Relaxed structures from a DFT study of C on Si's site at the 90° Shockley partial in Si (Fd-3m)

They can include metastable forms and reference structures, such as a clean host or a free molecule. Learned potentials proposed many of the starting structures, and made any amorphous part.

The defect in the dipole's cell (CSi575, charge +2), relaxed in r2SCAN:
576
Lattice="18.8602 -18.9094 0.0129 21.0645 18.9094 -0.0214 0 0 15.3992" pbc="T T T"
Si 19.637 -16.152 0.015
Si 21.83 -15.352 0.017
Si 15.062 -13.007 0.011
Si 21.735 -12.991 0.011
Si 17.285 -12.21 0.014
Si 23.923 -12.163 0.01
Si 10.549 -9.87 0.015
Si 17.257 -9.841 0.011
Si 23.899 -9.82 0.006
Si 19.482 -9.056 0.01
Si 19.517 -6.691 0.012
Si 26.125 -6.701 -0.001
Si 8.261 -5.889 0.009
Si 15.069 -5.899 0.004
Si 21.745 -5.904 0.008
Si 28.336 -5.934 0.016
Si 15.17 -3.531 0.005
Si 21.861 -3.542 0.012
Si 3.674 -2.762 0.018
Si 17.444 -2.756 0.005
Si 24.097 -2.756 0.002
Si 17.741 -0.404 0.014
Si 1.078 0.393 0.025
Si 19.981 0.395 -0.006
Si 20.263 2.747 0.006
Si 34.008 2.673 -0.005
Si 7.342 2.79 0
Si 13.746 2.896 0.016
Si 29.333 3.426 0.048
Si 22.512 3.539 0.005
Si 36.216 3.533 -0.003
Si 15.953 3.612 0.007
Si 29.362 5.823 0.023
Si 22.622 5.9 0.004
Si 16.013 5.951 0.009
Si 31.609 6.637 -0.003
Si 18.227 6.71 0.002
Si 24.866 6.672 0.006
Si 24.896 9.041 0.003
Si 18.247 9.059 0.005
Si 20.457 9.845 -0.001
Si 27.132 9.821 0.013
Si 13.827 9.892 -0.008
Si 13.792 12.248 0.012
Si 20.419 12.204 -0.005
Si 27.105 12.198 0
Si 16.015 12.941 -0.007
Si 22.631 12.99 -0.006
Si 22.523 15.352 -0.01
Si 3.343 -0.401 0.077
Si 7.63 0.426 0.071
Si 13.352 0.613 0.263
Si 31.159 -0.705 0.581
Si 11.136 0.616 1.254
Si 33.34 -0.63 1.644
Si 11.72 -3.428 1.807
Si 10.579 2.869 1.758
Si 16.315 -16.153 1.935
Si 18.521 -15.351 1.94
Si 18.417 -12.991 1.935
Si 25.022 -12.961 1.922
Si 13.892 -12.263 1.934
Si 20.627 -12.202 1.934
Si 13.89 -9.868 1.927
Si 20.596 -9.841 1.931
Si 27.186 -9.82 1.907
Si 16.129 -9.067 1.937
Si 29.404 -9.093 1.925
Si 9.432 -9.047 1.942
Si 22.806 -9.043 1.932
Si 29.401 -6.775 1.928
Si 16.165 -6.688 1.941
Si 22.838 -6.689 1.932
Si 9.436 -6.642 1.93
Si 18.411 -5.908 1.937
Si 25.056 -5.91 1.924
Si 11.687 -5.828 1.869
Si 25.19 -3.559 1.908
Si 4.828 -3.541 1.947
Si 18.523 -3.541 1.943
Si 33.747 -2.915 1.93
Si 20.776 -2.754 1.932
Si 27.426 -2.795 1.923
Si 14.059 -2.703 1.909
Si 21.052 -0.399 1.914
Si 27.624 -0.439 1.873
Si 23.324 0.386 1.862
Si 37.696 0.395 1.903
Si 23.625 2.737 1.918
Si 4.074 2.757 1.932
Si 16.967 2.76 1.937
Si 32.735 3.366 1.915
Si 19.195 3.543 1.933
Si 25.918 3.482 1.912
Si 6.229 3.604 1.904
Si 12.714 3.735 1.919
Si 32.72 5.785 1.913
Si 19.299 5.902 1.93
Si 25.992 5.861 1.92
Si 12.733 6.044 1.929
Si 21.524 6.692 1.928
Si 8.343 6.767 1.862
Si 14.941 6.771 1.922
Si 28.269 9.022 1.938
Si 14.935 9.11 1.922
Si 21.557 9.055 1.927
Si 17.15 9.849 1.926
Si 23.783 9.839 1.926
Si 17.113 12.191 1.928
Si 23.755 12.207 1.922
Si 19.305 12.989 1.918
Si 25.98 13 1.926
Si 19.161 15.34 1.889
Si 21.364 16.136 1.901
Si 21.069 18.499 1.917
Si 31.596 -6.011 2.019
Si 31.569 -3.695 1.991
Si 7.055 -2.712 1.955
Si 14.531 -0.373 2.011
Si 4.476 0.408 1.997
Si 16.749 0.403 1.963
Si 30.399 2.597 2.008
Si 28.252 6.622 1.96
Si 6.789 -0.345 2.104
Si 29.839 0.27 2.269
Si 11.234 -0.343 3.461
Si 34.242 0.326 3.664
Si 9.47 3.68 3.695
Si 26.089 -9.072 3.839
Si 12.774 -9.039 3.845
Si 12.792 -6.637 3.824
Si 21.876 -3.548 3.845
Si 24.111 -2.765 3.834
Si 10.657 -2.651 3.753
Si 24.309 -0.408 3.819
Si 36.555 -0.421 3.778
Si 1.095 0.398 3.841
Si 26.527 0.359 3.767
Si 33.98 2.692 3.821
Si 13.684 2.786 3.826
Si 22.528 3.534 3.845
Si 36.205 3.524 3.831
Si 22.632 5.901 3.849
Si 9.448 6.005 3.765
Si 31.609 6.619 3.848
Si 24.88 6.675 3.844
Si 18.234 9.04 3.849
Si 24.912 9.054 3.846
Si 20.444 9.837 3.849
Si 20.409 12.197 3.845
Si 27.147 12.245 3.847
Si 22.62 12.981 3.844
Si 22.496 15.34 3.83
Si 18.097 16.141 3.834
Si 19.64 -16.15 3.865
Si 21.831 -15.349 3.868
Si 15.059 -13.017 3.855
Si 21.728 -12.994 3.86
Si 17.283 -12.219 3.858
Si 23.924 -12.198 3.856
Si 10.547 -9.883 3.86
Si 17.26 -9.85 3.857
Si 23.888 -9.852 3.855
Si 19.485 -9.062 3.856
Si 19.523 -6.698 3.856
Si 26.095 -6.744 3.85
Si 28.312 -6.045 3.851
Si 15.053 -5.873 3.863
Si 21.749 -5.906 3.854
Si 8.322 -5.811 3.863
Si 28.341 -3.739 3.859
Si 34.806 -3.62 3.885
Si 15.132 -3.494 3.872
Si 8.306 -3.395 3.854
Si 3.642 -2.774 3.858
Si 17.427 -2.742 3.87
Si 3.328 -0.411 3.866
Si 17.727 -0.389 3.925
Si 13.431 0.427 3.901
Si 20.001 0.393 3.873
Si 20.276 2.748 3.856
Si 26.993 2.686 3.87
Si 7.295 2.889 3.855
Si 15.898 3.567 3.852
Si 29.362 5.794 3.904
Si 15.985 5.925 3.85
Si 18.207 6.688 3.851
Si 11.642 6.774 3.852
Si 11.635 9.093 3.859
Si 13.853 9.822 3.877
Si 27.153 9.85 3.856
Si 13.837 12.143 3.912
Si 16.02 12.95 3.865
Si 30.476 -2.885 3.981
Si 29.334 3.386 3.961
Si 7.7 0.598 4.121
Si 29.921 -0.639 4.502
Si 9.905 0.603 5.123
Si 27.711 -0.62 5.513
Si 10.446 2.848 5.628
Si 11.709 -3.438 5.738
Si 33.415 -0.438 5.706
Si 37.691 0.39 5.698
Si 8.356 6.746 5.715
Si 21.094 18.506 5.739
Si 16.292 -16.159 5.783
Si 18.505 -15.362 5.789
Si 18.406 -13 5.787
Si 25.019 -12.948 5.795
Si 13.936 -12.214 5.78
Si 20.618 -12.212 5.787
Si 20.584 -9.852 5.785
Si 13.912 -9.837 5.768
Si 27.192 -9.83 5.761
Si 9.431 -9.059 5.787
Si 16.148 -9.052 5.779
Si 22.794 -9.062 5.779
Si 29.399 -9.065 5.795
Si 9.434 -6.655 5.784
Si 16.181 -6.682 5.777
Si 22.821 -6.712 5.782
Si 29.397 -6.744 5.804
Si 31.602 -5.999 5.844
Si 18.426 -5.906 5.78
Si 25.033 -5.945 5.776
Si 11.68 -5.837 5.761
Si 4.802 -3.556 5.78
Si 25.107 -3.608 5.78
Si 18.55 -3.545 5.78
Si 27.317 -2.9 5.769
Si 20.809 -2.755 5.78
Si 33.7 -2.799 5.786
Si 7.019 -2.715 5.769
Si 14.018 -2.696 5.817
Si 21.078 -0.402 5.791
Si 4.312 0.401 5.821
Si 16.588 0.415 5.845
Si 23.319 0.394 5.771
Si 23.61 2.746 5.78
Si 4.074 2.768 5.782
Si 16.95 2.764 5.785
Si 19.189 3.538 5.776
Si 25.884 3.514 5.778
Si 32.855 3.495 5.781
Si 6.236 3.624 5.799
Si 12.658 3.585 5.754
Si 12.701 5.93 5.764
Si 19.294 5.9 5.778
Si 25.979 5.882 5.778
Si 32.781 5.869 5.771
Si 28.239 6.638 5.806
Si 14.913 6.701 5.785
Si 21.523 6.685 5.773
Si 14.933 9.04 5.801
Si 28.263 9.03 5.785
Si 21.553 9.05 5.774
Si 17.144 9.812 5.777
Si 23.781 9.829 5.772
Si 17.12 12.155 5.775
Si 23.748 12.197 5.768
Si 19.306 12.984 5.771
Si 25.971 12.987 5.769
Si 19.203 15.343 5.765
Si 21.396 16.141 5.765
Si 31.574 -3.68 5.898
Si 6.522 -0.379 5.882
Si 14.267 -0.333 5.947
Si 30.633 2.659 5.884
Si 31.229 0.352 6.162
Si 9.813 -0.376 7.31
Si 26.8 0.32 7.54
Si 10.407 -2.685 7.595
Si 24.474 -0.414 7.642
Si 34.517 0.366 7.595
Si 9.465 3.673 7.587
Si 9.44 5.997 7.643
Si 19.634 -16.153 7.717
Si 21.828 -15.354 7.718
Si 15.066 -13.001 7.712
Si 21.733 -12.992 7.712
Si 17.288 -12.206 7.714
Si 23.921 -12.165 7.711
Si 10.549 -9.875 7.715
Si 17.26 -9.838 7.711
Si 23.898 -9.82 7.708
Si 12.783 -9.059 7.695
Si 19.486 -9.054 7.71
Si 26.107 -9.039 7.686
Si 12.813 -6.672 7.673
Si 19.522 -6.689 7.711
Si 26.132 -6.699 7.703
Si 8.26 -5.89 7.707
Si 15.069 -5.899 7.703
Si 21.752 -5.902 7.708
Si 28.346 -5.933 7.727
Si 28.398 -3.589 7.739
Si 34.797 -3.638 7.686
Si 8.18 -3.516 7.696
Si 15.172 -3.531 7.702
Si 21.882 -3.54 7.717
Si 3.665 -2.765 7.724
Si 17.448 -2.755 7.7
Si 24.128 -2.758 7.717
Si 17.743 -0.401 7.711
Si 36.723 -0.414 7.658
Si 1.074 0.39 7.728
Si 19.984 0.395 7.693
Si 20.264 2.748 7.705
Si 27.033 2.681 7.669
Si 34.011 2.697 7.712
Si 7.339 2.787 7.7
Si 13.745 2.898 7.717
Si 22.514 3.537 7.702
Si 36.222 3.542 7.702
Si 15.95 3.619 7.712
Si 29.368 5.806 7.726
Si 22.622 5.9 7.702
Si 16.009 5.96 7.72
Si 31.61 6.63 7.698
Si 11.645 6.742 7.684
Si 18.225 6.71 7.705
Si 24.867 6.67 7.704
Si 24.895 9.04 7.701
Si 11.641 9.064 7.693
Si 18.245 9.058 7.709
Si 13.847 9.833 7.728
Si 20.454 9.847 7.701
Si 27.132 9.818 7.709
Si 20.417 12.207 7.7
Si 27.104 12.196 7.698
Si 16.021 12.937 7.688
Si 22.629 12.99 7.697
Si 22.511 15.351 7.702
Si 18.095 16.13 7.691
Si 3.339 -0.403 7.78
Si 7.628 0.423 7.771
Si 29.343 3.402 7.756
Si 13.823 12.164 7.761
Si 30.608 -2.871 7.904
Si 13.351 0.614 7.963
Si 31.145 -0.625 8.353
Si 11.135 0.616 8.955
Si 33.344 -0.617 9.353
Si 11.72 -3.429 9.504
Si 10.579 2.868 9.46
Si 16.315 -16.152 9.641
Si 18.521 -15.351 9.643
Si 18.417 -12.99 9.637
Si 25.023 -12.96 9.622
Si 13.892 -12.262 9.636
Si 20.627 -12.201 9.635
Si 13.89 -9.868 9.627
Si 20.597 -9.84 9.632
Si 27.188 -9.817 9.608
Si 16.129 -9.066 9.637
Si 29.407 -9.089 9.628
Si 9.432 -9.047 9.64
Si 22.808 -9.042 9.634
Si 29.406 -6.77 9.641
Si 16.165 -6.688 9.639
Si 22.84 -6.688 9.633
Si 9.436 -6.642 9.628
Si 18.411 -5.908 9.634
Si 25.059 -5.907 9.629
Si 11.687 -5.828 9.567
Si 4.828 -3.541 9.648
Si 18.523 -3.54 9.638
Si 33.743 -2.907 9.633
Si 20.776 -2.753 9.628
Si 14.059 -2.703 9.606
Si 21.057 -0.399 9.613
Si 27.636 -0.436 9.59
Si 23.331 0.385 9.563
Si 37.697 0.396 9.616
Si 23.626 2.737 9.617
Si 4.075 2.758 9.632
Si 16.967 2.76 9.637
Si 32.732 3.367 9.635
Si 19.195 3.543 9.632
Si 25.919 3.482 9.614
Si 6.23 3.605 9.604
Si 12.713 3.735 9.622
Si 32.719 5.786 9.621
Si 19.299 5.901 9.63
Si 25.992 5.861 9.62
Si 12.733 6.044 9.635
Si 21.524 6.692 9.627
Si 8.344 6.769 9.563
Si 14.941 6.771 9.648
Si 28.269 9.022 9.634
Si 21.557 9.055 9.627
Si 17.149 9.85 9.633
Si 23.783 9.839 9.625
Si 17.11 12.192 9.631
Si 23.755 12.207 9.623
Si 19.303 12.989 9.627
Si 25.981 13 9.625
Si 19.157 15.34 9.642
Si 21.361 16.136 9.629
Si 21.069 18.5 9.626
Si 31.602 -6.002 9.728
Si 25.195 -3.556 9.654
Si 27.432 -2.791 9.698
Si 7.055 -2.712 9.655
Si 14.531 -0.373 9.709
Si 4.476 0.409 9.697
Si 16.748 0.403 9.66
Si 30.392 2.6 9.748
Si 28.253 6.622 9.655
Si 14.935 9.11 9.672
Si 6.789 -0.345 9.805
Si 31.576 -3.686 9.888
Si 29.837 0.274 10.055
Si 11.235 -0.344 11.161
Si 34.226 0.303 11.389
Si 9.472 3.687 11.396
Si 26.094 -9.067 11.541
Si 12.775 -9.036 11.544
Si 12.792 -6.635 11.523
Si 21.857 -3.548 11.55
Si 24.084 -2.761 11.548
Si 10.66 -2.652 11.452
Si 24.31 -0.406 11.525
Si 36.544 -0.42 11.487
Si 1.101 0.401 11.544
Si 26.532 0.36 11.479
Si 33.977 2.678 11.536
Si 13.685 2.783 11.527
Si 22.527 3.535 11.543
Si 36.201 3.52 11.535
Si 22.633 5.901 11.547
Si 9.452 6.014 11.467
Si 24.88 6.677 11.542
Si 24.914 9.055 11.545
Si 20.41 12.194 11.549
Si 27.148 12.246 11.545
Si 22.62 12.98 11.546
Si 22.506 15.34 11.541
Si 19.644 -16.148 11.566
Si 21.835 -15.346 11.568
Si 15.056 -13.019 11.556
Si 21.732 -12.992 11.561
Si 17.281 -12.22 11.558
Si 23.927 -12.195 11.557
Si 10.547 -9.877 11.56
Si 17.257 -9.852 11.556
Si 23.892 -9.85 11.557
Si 19.483 -9.063 11.555
Si 19.519 -6.699 11.555
Si 26.094 -6.741 11.554
Si 28.309 -6.04 11.562
Si 15.053 -5.873 11.562
Si 21.744 -5.907 11.553
Si 8.324 -5.81 11.562
Si 28.425 -3.742 11.621
Si 34.711 -3.618 11.635
Si 15.13 -3.494 11.568
Si 8.31 -3.394 11.552
Si 3.65 -2.771 11.563
Si 17.424 -2.743 11.565
Si 3.332 -0.408 11.569
Si 17.727 -0.391 11.621
Si 13.431 0.425 11.601
Si 19.999 0.393 11.57
Si 20.276 2.748 11.554
Si 26.989 2.691 11.577
Si 7.298 2.893 11.555
Si 15.9 3.56 11.556
Si 29.357 5.816 11.61
Si 15.989 5.916 11.561
Si 31.608 6.628 11.55
Si 18.208 6.688 11.553
Si 11.645 6.784 11.555
Si 18.236 9.041 11.553
Si 11.639 9.106 11.564
Si 20.447 9.834 11.552
Si 13.835 9.886 11.613
Si 27.153 9.852 11.553
Si 16.009 12.958 11.561
Si 18.028 16.139 11.576
Si 29.321 3.418 11.671
Si 13.804 12.232 11.67
Si 7.702 0.601 11.82
Si 30.619 -2.993 12.012
Si 29.945 -0.707 12.281
Si 9.907 0.605 12.822
Si 27.706 -0.641 13.225
Si 10.447 2.85 13.327
Si 11.71 -3.438 13.437
Si 33.342 -0.509 13.399
Si 37.692 0.392 13.396
Si 8.372 6.776 13.415
Si 21.095 18.508 13.438
Si 16.296 -16.159 13.482
Si 18.506 -15.361 13.489
Si 18.406 -13 13.487
Si 25.034 -12.93 13.495
Si 13.937 -12.211 13.48
Si 20.617 -12.212 13.486
Si 20.582 -9.853 13.484
Si 13.912 -9.834 13.468
Si 27.223 -9.79 13.461
Si 9.431 -9.054 13.487
Si 16.147 -9.051 13.479
Si 22.791 -9.065 13.478
Si 29.438 -9.001 13.494
Si 9.435 -6.652 13.484
Si 16.179 -6.682 13.477
Si 22.811 -6.717 13.481
Si 29.455 -6.658 13.503
Si 25.02 -5.951 13.475
Si 18.423 -5.907 13.479
Si 11.681 -5.836 13.461
Si 4.813 -3.555 13.479
Si 25.085 -3.617 13.478
Si 18.537 -3.545 13.479
Si 27.293 -2.917 13.469
Si 33.374 -2.927 13.504
Si 20.789 -2.753 13.478
Si 7.027 -2.713 13.469
Si 14.019 -2.697 13.517
Si 21.07 -0.401 13.489
Si 4.32 0.407 13.52
Si 16.59 0.409 13.544
Si 23.309 0.399 13.47
Si 4.083 2.776 13.481
Si 16.954 2.754 13.484
Si 23.605 2.751 13.48
Si 19.19 3.536 13.475
Si 25.878 3.521 13.479
Si 32.853 3.505 13.482
Si 6.245 3.638 13.499
Si 12.659 3.585 13.453
Si 12.702 5.931 13.463
Si 19.297 5.898 13.477
Si 25.976 5.888 13.478
Si 32.782 5.878 13.472
Si 14.911 6.708 13.484
Si 21.526 6.684 13.472
Si 28.232 6.656 13.507
Si 21.558 9.047 13.474
Si 28.261 9.042 13.485
Si 14.929 9.052 13.501
Si 17.142 9.82 13.477
Si 23.784 9.828 13.471
Si 17.111 12.162 13.473
Si 23.751 12.196 13.467
Si 19.3 12.984 13.47
Si 25.974 12.987 13.469
Si 19.194 15.342 13.463
Si 21.389 16.143 13.464
Si 31.594 -5.648 13.558
C 31.575 -3.676 13.601
Si 6.527 -0.377 13.582
Si 14.268 -0.335 13.646
Si 30.625 2.694 13.584
Si 31.215 0.399 13.873
Si 9.814 -0.376 15.009
Si 26.784 0.321 15.231
Si 34.717 -3.643 15.344
Si 30.735 -2.987 15.279
Si 10.409 -2.684 15.295
Si 24.46 -0.412 15.337
Si 36.71 -0.415 15.346
Si 34.494 0.326 15.262
Si 9.467 3.679 15.285
Si 9.443 6.003 15.34
Si 12.783 -9.057 15.395
Si 26.109 -9.038 15.383
Si 12.814 -6.671 15.373
Si 28.461 -3.598 15.378
Si 8.184 -3.515 15.397
Si 27.028 2.684 15.364
Si 11.648 6.751 15.379
Si 11.643 9.075 15.386
Si 18.035 16.129 15.351
